Relaxed point defects in PtN2 (Pa-3)

Each is one defect in a periodic cell, named by the atoms that it adds and removes. Nearby atoms may have rearranged, and its site needn't be the most stable one. Unless it was free, the lattice is the bulk crystal's, which may come from another functional.

Mo in place of one Pt atom (MoN64Pt31, charge +2), relaxed in r2SCAN:
96
Lattice="9.6409 0 0 0 9.6409 0 0 0 9.6409" pbc="T T T"
Mo 0.221 0.235 0.232
N 9.149 2.08 0.339
N 4.406 1.996 0.394
N 2.814 4.405 0.399
N 7.622 4.436 0.399
N 4.422 6.813 0.396
N 9.236 6.859 0.41
N 2.858 9.202 0.376
N 7.7 9.256 0.393
N 2.006 2.003 2.002
N 6.81 2.004 1.996
N 0.399 4.403 1.997
N 5.224 4.408 1.992
N 1.999 6.809 2
N 6.819 6.819 1.999
N 5.222 9.224 1.99
N 0.345 9.142 2.069
Pt 4.812 2.41 2.399
Pt 9.635 2.4 2.406
Pt 2.405 4.81 2.408
Pt 7.22 4.819 2.404
Pt 4.821 7.219 2.402
Pt 9.629 7.189 2.433
Pt 2.413 9.629 2.398
Pt 7.221 9.637 2.418
N 4.409 0.398 2.811
N 2.822 2.817 2.817
N 7.629 2.819 2.813
N 4.404 5.223 2.813
N 9.219 5.21 2.821
N 2.821 7.624 2.816
N 7.632 7.626 2.83
N 9.208 0.377 2.852
N 2.001 0.397 4.403
N 6.816 0.4 4.416
N 0.404 2.815 4.402
N 5.225 2.817 4.4
N 1.997 5.223 4.404
N 6.816 5.225 4.404
N 0.403 7.623 4.432
N 5.229 7.632 4.403
Pt 2.41 2.403 4.809
Pt 7.222 2.406 4.815
Pt 4.817 4.816 4.813
Pt 9.632 4.817 4.817
Pt 2.408 7.218 4.818
Pt 7.225 7.222 4.826
Pt 4.823 9.63 4.812
Pt 9.634 9.631 4.849
N 4.41 1.994 5.219
N 9.226 1.994 5.221
N 2.817 4.404 5.224
N 7.632 4.406 5.227
N 4.411 6.813 5.222
N 9.227 6.806 5.249
N 2.824 9.218 5.213
N 7.636 9.223 5.239
N 2.001 2.001 6.808
N 6.821 2.003 6.815
N 0.398 4.424 6.811
N 5.225 4.41 6.812
N 2.001 6.819 6.818
N 6.825 6.827 6.823
N 5.251 9.226 6.802
N 0.415 9.236 6.86
Pt 7.246 0.001 7.237
Pt 4.822 2.407 7.216
Pt 9.639 2.423 7.219
Pt 2.407 4.819 7.22
Pt 7.222 4.831 7.221
Pt 0.002 7.241 7.241
Pt 4.831 7.225 7.217
Pt 2.436 9.629 7.193
N 4.437 0.4 7.619
N 2.821 2.817 7.625
N 7.631 2.835 7.625
N 4.407 5.23 7.629
N 9.225 5.239 7.634
N 2.836 7.63 7.625
N 7.648 7.646 7.643
N 9.262 0.396 7.711
N 2.068 0.343 9.148
N 6.863 0.414 9.229
N 5.211 2.825 9.215
N 0.379 2.861 9.205
N 1.994 5.222 9.222
N 6.805 5.25 9.221
N 5.241 7.636 9.218
N 0.399 7.703 9.255
Pt 2.401 2.408 9.63
Pt 7.193 2.438 9.623
Pt 4.815 4.821 9.628
Pt 9.631 4.852 9.632
Pt 2.423 7.218 9.633
Pt 7.241 7.243 9.639
Pt 4.852 9.632 9.626

Mo in place of one Pt atom (MoN64Pt31, atomic moments summing to 1.9 μB), loosely relaxed in r2SCAN:
96
Lattice="9.6409 0 0 0 9.6409 0 0 0 9.6409" pbc="T T T"
Mo 0.072 0.067 0.065
N 4.417 2 0.402
N 9.221 2.049 0.399
N 2.821 4.418 0.408
N 7.641 4.417 0.405
N 4.414 6.822 0.402
N 9.233 6.817 0.405
N 2.851 9.226 0.394
N 7.632 9.235 0.4
N 2.003 2.007 1.994
N 6.821 2.003 1.999
N 0.408 4.41 1.996
N 5.229 4.411 1.995
N 1.998 6.82 1.997
N 6.82 6.82 1.997
N 0.379 9.196 2.035
N 5.223 9.232 1.992
Pt 2.408 -0.001 2.401
Pt 0 2.416 2.41
Pt 4.82 2.411 2.405
Pt 2.408 4.822 2.405
Pt 7.227 4.82 2.405
Pt 4.821 7.229 2.404
Pt 9.637 7.215 2.42
Pt 7.221 9.638 2.411
N 4.407 0.409 2.814
N 9.212 0.401 2.843
N 2.822 2.821 2.818
N 7.641 2.822 2.82
N 4.408 5.229 2.816
N 9.227 5.222 2.819
N 2.819 7.638 2.816
N 7.638 7.636 2.822
N 1.996 0.404 4.403
N 6.817 0.407 4.411
N 0.407 2.813 4.414
N 5.229 2.82 4.406
N 1.999 5.226 4.405
N 6.821 5.226 4.405
N 0.404 7.634 4.414
N 5.227 7.639 4.405
Pt 2.409 2.406 4.818
Pt 7.229 2.407 4.82
Pt 4.822 4.821 4.817
Pt 9.639 4.815 4.818
Pt 2.406 7.226 4.818
Pt 7.226 7.226 4.819
Pt 4.82 9.637 4.816
Pt 9.634 9.635 4.828
N 4.411 1.998 5.223
N 9.228 1.992 5.232
N 2.82 4.407 5.226
N 7.639 4.407 5.228
N 4.409 6.819 5.224
N 9.227 6.813 5.229
N 2.819 9.225 5.22
N 7.636 9.226 5.231
N 2.004 2.001 6.819
N 6.824 2 6.82
N 0.409 4.411 6.815
N 5.229 4.411 6.818
N 2.001 6.819 6.817
N 6.821 6.819 6.819
N 0.41 9.221 6.817
N 5.231 9.229 6.811
Pt 0.002 2.409 7.233
Pt 4.826 2.408 7.224
Pt 2.413 4.819 7.225
Pt 7.229 4.819 7.226
Pt 0.002 7.22 7.227
Pt 4.823 7.229 7.224
Pt 2.422 9.639 7.216
Pt 7.23 9.639 7.226
N 4.417 0.407 7.631
N 2.828 2.822 7.633
N 7.643 2.821 7.639
N 4.41 5.231 7.637
N 9.231 5.223 7.639
N 2.825 7.638 7.634
N 7.644 7.638 7.638
N 9.226 0.376 7.655
N 2.059 0.419 9.197
N 6.814 0.411 9.229
N 5.231 2.823 9.225
N 0.413 2.858 9.223
N 2.002 5.234 9.226
N 6.82 5.231 9.225
N 0.408 7.638 9.225
N 5.233 7.643 9.224
Pt 2.427 2.42 9.632
Pt 7.228 2.422 9.638
Pt 0.002 4.831 9.636
Pt 4.821 4.824 9.635
Pt 2.41 7.229 9.634
Pt 7.227 7.234 9.637
Pt 4.83 9.639 9.634

Mo in place of one Pt atom (MoN64Pt31, charge -2, atomic moments summing to 1.8 μB), loosely relaxed in r2SCAN:
96
Lattice="9.6409 0 0 0 9.6409 0 0 0 9.6409" pbc="T T T"
Pt 7.229 2.414 -0.001
Pt 7.228 7.231 -0.001
N 4.411 2 0.404
N 9.224 2.021 0.413
N 2.821 4.416 0.409
N 7.643 4.409 0.405
N 4.417 6.82 0.41
N 9.237 6.804 0.405
N 2.839 9.232 0.403
N 7.613 9.225 0.416
N 1.999 1.999 1.998
N 6.821 2.001 1.998
N 0.408 4.409 1.993
N 5.23 4.41 1.997
N 1.998 6.82 1.998
N 6.82 6.821 1.999
N 0.417 9.222 2.026
N 5.231 9.233 1.997
Pt 4.821 2.41 2.405
Pt 9.639 2.414 2.408
Pt 2.409 4.82 2.406
Pt 7.233 4.821 2.404
Pt 0.001 7.229 2.409
Pt 4.823 7.231 2.408
Pt 2.411 9.639 2.407
Pt 7.223 9.64 2.409
N 4.414 0.411 2.817
N 9.233 0.405 2.834
N 2.821 2.819 2.816
N 7.642 2.821 2.818
N 4.41 5.23 2.818
N 9.231 5.226 2.814
N 2.822 7.639 2.815
N 7.641 7.643 2.816
N 2 0.406 4.404
N 6.822 0.411 4.412
N 0.412 2.821 4.412
N 5.23 2.821 4.407
N 2.002 5.226 4.408
N 6.823 5.23 4.406
N 0.407 7.642 4.406
N 5.228 7.643 4.41
Pt 0 0.001 4.818
Pt 4.821 0.001 4.819
Pt 2.409 2.407 4.819
Pt 7.231 2.41 4.819
Pt 0.001 4.821 4.817
Pt 4.823 4.822 4.82
Pt 2.409 7.23 4.817
Pt 7.23 7.233 4.818
N 4.413 1.999 5.226
N 9.235 2 5.227
N 2.822 4.409 5.228
N 7.643 4.413 5.226
N 4.411 6.821 5.228
N 9.23 6.821 5.221
N 2.82 9.229 5.222
N 7.642 9.234 5.23
N 2.002 1.997 6.82
N 6.821 2.001 6.821
N 0.414 4.414 6.82
N 5.233 4.409 6.82
N 2 6.82 6.818
N 6.821 6.822 6.82
N 0.409 9.235 6.8
N 5.227 9.229 6.821
Pt 2.417 -0.001 7.225
Pt 7.231 0.002 7.226
Pt 4.821 2.408 7.228
Pt 9.639 2.411 7.224
Pt 2.413 4.821 7.23
Pt 7.235 4.821 7.226
Pt 0.002 7.227 7.226
Pt 4.822 7.228 7.231
N 4.41 0.407 7.64
N 9.225 0.418 7.608
N 2.822 2.819 7.637
N 7.644 2.821 7.638
N 4.413 5.229 7.64
N 9.236 5.231 7.64
N 2.823 7.639 7.638
N 7.643 7.642 7.639
N 2.03 0.414 9.219
N 6.804 0.407 9.232
N 0.405 2.835 9.229
N 5.224 2.82 9.227
N 2.002 5.229 9.23
N 6.824 5.223 9.225
N 0.418 7.619 9.221
N 5.231 7.64 9.232
Mo 0.001 -0.001 9.637
Pt 4.822 0 9.64
Pt 2.414 2.408 9.636
Pt 0.002 4.821 9.636
Pt 4.823 4.821 9.64
Pt 2.411 7.226 9.635

Mo in place of one Pt atom (MoN64Pt31, charge -1, atomic moments summing to 2.8 μB), loosely relaxed in r2SCAN:
96
Lattice="9.6409 0 0 0 9.6409 0 0 0 9.6409" pbc="T T T"
Pt 7.232 2.417 -0.001
N 4.411 1.998 0.405
N 9.224 2.033 0.413
N 2.82 4.414 0.41
N 7.642 4.41 0.406
N 4.415 6.821 0.408
N 9.235 6.8 0.405
N 2.84 9.232 0.403
N 7.606 9.224 0.416
N 1.999 1.999 1.997
N 6.821 2.001 1.996
N 0.408 4.41 1.996
N 5.229 4.411 1.997
N 1.998 6.821 1.999
N 6.821 6.821 1.998
N 0.417 9.221 2.031
N 5.23 9.233 1.997
Pt 0.001 2.416 2.405
Pt 4.823 2.409 2.405
Pt 2.408 4.822 2.407
Pt 7.231 4.82 2.405
Pt 0.003 7.231 2.413
Pt 4.822 7.232 2.407
Pt 2.408 9.639 2.413
Pt 7.224 9.639 2.406
N 4.415 0.411 2.816
N 9.232 0.406 2.837
N 2.821 2.819 2.817
N 7.643 2.82 2.817
N 4.41 5.231 2.817
N 9.229 5.226 2.816
N 2.822 7.64 2.818
N 7.642 7.642 2.817
N 2 0.407 4.406
N 6.823 0.41 4.41
N 0.411 2.819 4.411
N 5.231 2.821 4.407
N 2.001 5.228 4.407
N 6.823 5.229 4.405
N 0.408 7.642 4.407
N 5.229 7.643 4.409
Pt 0.001 0 4.818
Pt 4.821 0 4.818
Pt 2.409 2.407 4.82
Pt 7.232 2.409 4.819
Pt 0.002 4.82 4.817
Pt 4.822 4.821 4.819
Pt 2.408 7.23 4.818
Pt 7.23 7.232 4.817
N 4.412 1.998 5.226
N 9.234 1.998 5.226
N 2.82 4.41 5.229
N 7.643 4.411 5.227
N 4.411 6.82 5.228
N 9.23 6.821 5.223
N 2.82 9.229 5.225
N 7.643 9.232 5.229
N 2.001 1.999 6.819
N 6.821 2.001 6.818
N 0.413 4.415 6.819
N 5.231 4.41 6.82
N 2 6.821 6.819
N 6.822 6.823 6.82
N 0.409 9.234 6.798
N 5.227 9.229 6.819
Pt 2.417 0.002 7.228
Pt 7.233 0.001 7.222
Pt -0.001 2.408 7.22
Pt 4.822 2.408 7.228
Pt 2.411 4.821 7.229
Pt 7.233 4.819 7.227
Pt 0.002 7.224 7.229
Pt 4.821 7.23 7.229
N 4.411 0.407 7.639
N 9.224 0.419 7.603
N 2.823 2.82 7.638
N 7.645 2.82 7.637
N 4.412 5.229 7.64
N 9.234 5.23 7.639
N 2.822 7.64 7.64
N 7.645 7.642 7.639
N 2.036 0.416 9.219
N 6.802 0.408 9.231
N 0.407 2.84 9.229
N 5.227 2.82 9.227
N 2.001 5.229 9.229
N 6.823 5.225 9.225
N 0.419 7.606 9.221
N 5.231 7.643 9.23
Pt 4.821 0 9.639
Pt 2.418 2.408 9.637
Pt 0.002 4.821 9.638
Pt 4.821 4.821 9.639
Pt 2.409 7.223 9.637
Pt 7.225 7.232 9.639
Mo 0 9.64 9.637

Mo in place of one Pt atom (MoN64Pt31, charge +1, atomic moments summing to 1 μB), loosely relaxed in r2SCAN:
96
Lattice="9.6409 0 0 0 9.6409 0 0 0 9.6409" pbc="T T T"
Pt 2.408 7.234 0.001
Mo 9.633 0.138 0.271
N 9.205 2.083 0.336
N 7.637 9.224 0.338
N 4.408 1.999 0.402
N 2.822 4.417 0.404
N 7.635 4.426 0.396
N 4.411 6.82 0.403
N 9.232 6.839 0.408
N 2.818 9.224 0.402
N 2.02 2 2.004
N 6.827 2.006 1.99
N 0.411 4.408 1.994
N 5.231 4.412 1.993
N 2.01 6.815 2.008
N 6.824 6.818 1.994
N 5.245 9.232 1.99
N 0.473 9.144 2.109
Pt 0.019 2.409 2.401
Pt 4.827 2.412 2.403
Pt 2.416 4.818 2.409
Pt 7.23 4.82 2.401
Pt 0.01 7.193 2.434
Pt 4.829 7.226 2.405
Pt 2.444 9.63 2.43
Pt 7.251 9.634 2.397
N 4.432 0.411 2.813
N 9.254 0.382 2.835
N 2.834 2.822 2.821
N 7.648 2.82 2.807
N 4.414 5.229 2.816
N 9.227 5.213 2.818
N 2.836 7.629 2.831
N 7.649 7.627 2.819
N 2.015 0.402 4.424
N 6.829 0.402 4.397
N 0.416 2.817 4.404
N 5.234 2.822 4.402
N 2.004 5.228 4.408
N 6.822 5.227 4.401
N 0.413 7.628 4.434
N 5.235 7.638 4.406
Pt 2.419 2.407 4.818
Pt 7.234 2.408 4.807
Pt 0 4.818 4.817
Pt 4.824 4.821 4.816
Pt 2.415 7.225 4.831
Pt 7.232 7.225 4.819
Pt 4.829 9.637 4.815
Pt 0.007 9.636 4.851
N 4.418 1.999 5.221
N 9.234 1.996 5.22
N 2.823 4.41 5.229
N 7.639 4.408 5.224
N 4.415 6.818 5.226
N 9.232 6.811 5.243
N 2.833 9.227 5.244
N 7.646 9.226 5.225
N 2 2.006 6.818
N 6.819 2.006 6.808
N 0.408 4.427 6.811
N 5.228 4.413 6.815
N 1.997 6.826 6.828
N 6.819 6.825 6.815
N 5.227 9.23 6.81
N 0.403 9.241 6.86
Pt 2.411 0.001 7.232
Pt 7.229 0.004 7.221
Pt 0.001 2.424 7.219
Pt 4.821 2.411 7.22
Pt 2.411 4.825 7.227
Pt 7.226 4.827 7.219
Pt 4.82 7.23 7.223
Pt 9.639 7.239 7.241
N 4.414 0.408 7.629
N 2.822 2.824 7.634
N 7.636 2.831 7.622
N 4.409 5.233 7.634
N 9.229 5.238 7.633
N 2.823 7.642 7.643
N 7.638 7.644 7.635
N 9.245 0.4 7.699
N 1.985 0.388 9.213
N 6.81 0.419 9.205
N 5.218 2.825 9.221
N 0.412 2.875 9.196
N 2.001 5.235 9.227
N 6.813 5.241 9.22
N 5.225 7.641 9.221
N 0.397 7.684 9.242
Pt 2.41 2.417 9.634
Pt 7.21 2.438 9.62
Pt 0.001 4.846 9.629
Pt 4.818 4.826 9.633
Pt 7.224 7.229 9.628
Pt 4.82 9.639 9.631
